Relaxed point defects in Cs2Zn3S4 (Ibam)

Each is one defect in a periodic cell, named by the atoms that it adds and removes. Nearby atoms may have rearranged, and its site needn't be the most stable one. Unless it was free, the lattice is the bulk crystal's, which may come from another functional.

K in place of one Zn atom (Cs12KS24Zn17, charge -1), loosely relaxed in r2SCAN:
54
Lattice="0 11.3412 0 8.7486 5.6706 -7.0054 -8.7486 5.6706 -7.0054" pbc="T T T"
S -2.237 15.484 -12.204
S -1.246 9.808 -11.752
S 1.393 12.847 -11.826
S 1.659 18.356 -11.68
Zn -3.185 16.937 -10.677
Zn -2.893 13.888 -10.578
Zn -2.919 8.719 -10.533
Zn 2.922 8.72 -10.487
Zn 0.006 11.519 -10.507
K 0.002 15.583 -10.504
Zn 0.003 19.547 -10.508
Zn 2.896 13.884 -10.443
Zn 3.181 16.944 -10.343
S 1.253 9.809 -9.264
S -1.659 18.35 -9.344
S -4.546 9.781 -9.216
S -1.392 12.84 -9.197
S 4.626 12.812 -9.247
S -4.261 15.494 -9.171
S 4.31 18.595 -9.157
S 2.253 15.48 -8.815
Cs 4.015 10.033 -7.179
Cs -7.342 9.932 -7.054
Cs -1.531 9.92 -7.084
Cs -4.468 7.007 -6.98
Cs 1.404 6.986 -7.018
Cs 7.282 7.091 -6.984
Cs -4.279 12.678 -7.036
Cs 7.345 12.66 -7.003
Cs 1.48 12.762 -7.031
Cs -1.411 15.597 -6.961
Cs -7.215 15.593 -6.93
Cs 4.735 15.71 -6.837
S 4.44 12.923 -4.856
S -4.199 4.107 -4.804
S 1.594 4.167 -4.781
S -1.602 7.153 -4.84
S 4.123 7.152 -4.772
S -4.485 9.829 -4.84
S 1.272 9.792 -4.802
S -1.28 12.816 -4.808
Zn 0.003 3.075 -3.51
Zn -2.889 5.647 -3.526
Zn 2.892 5.657 -3.484
Zn 0.002 8.189 -3.505
Zn -2.911 8.757 -3.527
Zn 2.91 8.764 -3.483
Zn 0 11.299 -3.511
Zn -2.866 13.911 -3.507
Zn 2.87 13.913 -3.502
S -1.584 4.162 -2.23
S 1.606 7.156 -2.165
S -1.271 9.792 -2.214
S 1.278 12.814 -2.209

K in place of one Zn atom (Cs12KS24Zn17, charge +1), loosely relaxed in r2SCAN:
54
Lattice="0 11.3412 0 8.7486 5.6706 -7.0054 -8.7486 5.6706 -7.0054" pbc="T T T"
S -1.267 9.669 -11.836
S 1.7 18.397 -11.735
S 0.787 13.09 -11.232
Zn -2.82 14.002 -10.814
Zn -3.148 16.93 -10.709
Zn -2.948 8.67 -10.504
Zn 2.96 8.698 -10.516
Zn -0.011 10.981 -10.51
K 0.022 16.101 -10.546
Zn 0.008 19.429 -10.521
Zn 3.166 16.946 -10.304
Zn 2.819 14.009 -10.193
S -0.793 13.099 -9.774
S -1.67 18.373 -9.299
S 1.265 9.677 -9.19
S -4.489 9.797 -9.164
S 4.521 12.773 -9.237
S -4.062 15.347 -9.217
S 4.344 18.58 -9.212
S 2.121 15.594 -8.698
Cs 4.042 9.97 -7.165
Cs -4.423 6.952 -7.074
Cs 7.198 7.073 -7.078
Cs -7.426 9.964 -7.114
Cs 7.292 12.69 -7.137
Cs -7.231 15.549 -7.067
Cs -1.515 9.877 -6.952
Cs 1.45 7.025 -6.875
Cs -4.303 12.627 -6.95
Cs 1.561 12.747 -6.935
Cs -1.306 15.63 -6.928
Cs 4.708 15.646 -6.841
S 6.621 9.906 -5.318
S -4.244 4.14 -4.858
S -1.26 12.821 -4.854
S 4.225 7.101 -4.778
S -1.633 7.164 -4.821
S -4.697 9.679 -4.794
S 4.415 12.892 -4.801
S 1.636 4.157 -4.732
S 1.328 9.803 -4.741
Zn -2.943 5.645 -3.556
Zn -2.862 13.932 -3.575
Zn 0.004 3.082 -3.508
Zn 2.949 5.637 -3.456
Zn -0.001 8.205 -3.504
Zn -2.977 8.713 -3.524
Zn 2.976 8.712 -3.49
Zn -0.004 11.311 -3.507
Zn 2.87 13.912 -3.434
S -1.621 4.167 -2.28
S -1.333 9.802 -2.269
S 1.637 7.159 -2.192
S 1.258 12.812 -2.159

K in place of one Zn atom (Cs12KS24Zn17, atomic moments summing to 0.7 μB), relaxed in r2SCAN:
54
Lattice="0 11.3412 0 8.7486 5.6706 -7.0054 -8.7486 5.6706 -7.0054" pbc="T T T"
S -2.262 15.457 -12.177
S -1.235 9.81 -11.764
S 1.353 12.874 -11.806
S 1.661 18.359 -11.69
Zn -3.203 16.96 -10.661
Zn -2.912 8.74 -10.537
Zn 2.917 8.733 -10.489
Zn 0.017 11.481 -10.512
Zn -2.886 13.879 -10.547
Zn 2.889 13.882 -10.452
K 0.006 15.746 -10.529
Zn 0.002 19.54 -10.519
Zn 3.186 16.96 -10.362
S 1.24 9.8 -9.26
S -1.662 18.353 -9.349
S -4.52 9.8 -9.213
S 4.61 12.823 -9.246
S -1.344 12.852 -9.217
S -4.244 15.483 -9.177
S 4.301 18.597 -9.164
S 2.237 15.467 -8.84
Cs 4.017 10.034 -7.191
Cs -7.327 9.935 -7.084
Cs -1.53 9.915 -7.054
Cs -4.464 7.01 -6.992
Cs 1.409 7.009 -6.993
Cs 7.282 7.074 -7.014
Cs -4.28 12.683 -7.012
Cs 7.343 12.673 -7.03
Cs 1.481 12.753 -6.997
Cs -7.215 15.594 -6.954
Cs -1.412 15.606 -6.934
Cs 4.735 15.702 -6.842
S 4.45 12.935 -4.853
S -4.213 4.118 -4.8
S 1.605 4.178 -4.777
S -1.606 7.154 -4.834
S 4.153 7.161 -4.769
S -4.503 9.818 -4.831
S 1.28 9.798 -4.796
S -1.28 12.825 -4.801
Zn 0.004 3.085 -3.503
Zn -2.898 5.65 -3.529
Zn 2.904 5.657 -3.476
Zn 0.004 8.192 -3.508
Zn -2.908 8.757 -3.526
Zn 2.909 8.763 -3.485
Zn 0.003 11.305 -3.508
Zn -2.869 13.92 -3.508
Zn 2.88 13.93 -3.497
S -1.593 4.169 -2.226
S 1.615 7.157 -2.175
S -1.272 9.795 -2.217
S 1.289 12.824 -2.215

K in place of one Zn atom (Cs12KS24Zn17, charge +3), relaxed in r2SCAN:
54
Lattice="0 11.3412 0 8.7486 5.6706 -7.0054 -8.7486 5.6706 -7.0054" pbc="T T T"
S 1.995 18.333 -12.028
S 1.324 12.564 -11.931
S -1.312 9.736 -11.774
S -0.888 16.409 -11.556
Zn 3.158 12.891 -10.822
Zn 3.697 17.086 -10.793
S 0.545 17.649 -10.705
Zn -3.053 8.848 -10.507
Zn -0.031 11.311 -10.525
Zn 2.919 8.816 -10.396
Zn -2.928 17.198 -10.409
Zn -2.958 13.442 -10.286
Zn -0.378 8.447 -10.091
K 0.863 14.727 -9.781
S -4.004 15.389 -9.442
S 1.267 9.743 -9.165
S -4.662 9.829 -9.231
S 4.184 18.478 -9.153
S -1.271 12.649 -9.099
S 4.5 12.698 -9.095
S -1.928 7.303 -8.865
Cs -4.658 6.899 -7.172
Cs -4.194 12.672 -7.163
Cs 7.395 12.775 -7.186
Cs -7.358 9.851 -7.15
Cs -7.24 15.553 -7.103
Cs 7.277 6.959 -6.977
Cs 1.298 7.053 -6.876
Cs 4.366 9.93 -6.863
Cs -1.541 15.631 -6.869
Cs 4.511 15.6 -6.934
Cs -1.671 9.928 -6.782
Cs 1.504 12.487 -6.801
S 1.568 4.114 -4.885
S 4.266 7.105 -4.827
S 1.265 9.768 -4.79
S -1.371 12.804 -4.798
S 4.541 12.855 -4.811
S -4.257 4.112 -4.737
S -1.657 7.074 -4.699
S -4.694 9.467 -4.701
Zn 2.837 5.622 -3.559
Zn 2.942 8.741 -3.566
Zn 2.862 13.881 -3.553
Zn -0.024 3.047 -3.533
Zn -0.007 8.198 -3.482
Zn -0.053 11.29 -3.523
Zn -2.901 13.883 -3.457
Zn -2.852 5.545 -3.416
Zn -2.927 8.633 -3.435
S 1.254 12.789 -2.278
S 1.665 7.172 -2.246
S -1.363 9.819 -2.23
S -1.619 4.054 -2.133

K in place of one Zn atom (Cs12KS24Zn17, charge +2, atomic moments summing to 0.7 μB), loosely relaxed in r2SCAN:
54
Lattice="0 11.3412 0 8.7486 5.6706 -7.0054 -8.7486 5.6706 -7.0054" pbc="T T T"
S 2.338 18.555 -12.045
S 1.382 12.527 -11.894
S -1.769 15.558 -11.832
S -1.355 9.784 -11.734
S 0.673 17.733 -11.186
Zn 3.816 17.172 -10.784
Zn 3.155 12.906 -10.712
Zn -3.03 8.741 -10.49
Zn -0.06 11.338 -10.471
Zn -3.049 16.997 -10.521
Zn -2.752 13.885 -10.435
Zn 2.985 8.9 -10.334
Zn -0.28 19.651 -10.267
K 0.674 14.925 -10.069
S 1.221 9.703 -9.174
S -4.65 9.751 -9.206
S -4.206 15.446 -9.199
S -1.246 12.76 -9.104
S -1.835 18.457 -9.052
S 4.251 18.525 -9.083
S 4.563 12.729 -9.039
Cs -4.139 12.623 -7.333
Cs -4.579 6.945 -7.135
Cs -7.251 15.549 -7.116
Cs -7.384 9.888 -7.039
Cs 7.352 12.7 -6.993
Cs 1.339 7.048 -6.868
Cs 7.273 7.026 -6.909
Cs -1.636 9.87 -6.891
Cs 4.263 9.904 -6.906
Cs -1.523 15.602 -6.86
Cs 4.534 15.644 -6.888
Cs 1.473 12.53 -6.844
S 1.587 4.121 -4.862
S -1.377 12.781 -4.754
S 4.475 12.845 -4.813
S -4.182 4.181 -4.676
S -1.653 7.126 -4.727
S 4.271 7.159 -4.712
S -4.686 9.506 -4.652
S 1.256 9.767 -4.723
Zn -0.005 3.051 -3.515
Zn 2.886 5.609 -3.52
Zn 2.934 8.714 -3.474
Zn -0.068 11.282 -3.462
Zn 2.84 13.854 -3.53
Zn -2.782 5.608 -3.384
Zn -0.017 8.181 -3.441
Zn -2.918 8.662 -3.402
Zn -2.861 13.934 -3.409
S 1.612 7.097 -2.209
S -1.345 9.78 -2.158
S 1.237 12.803 -2.225
S -1.554 4.105 -2.125
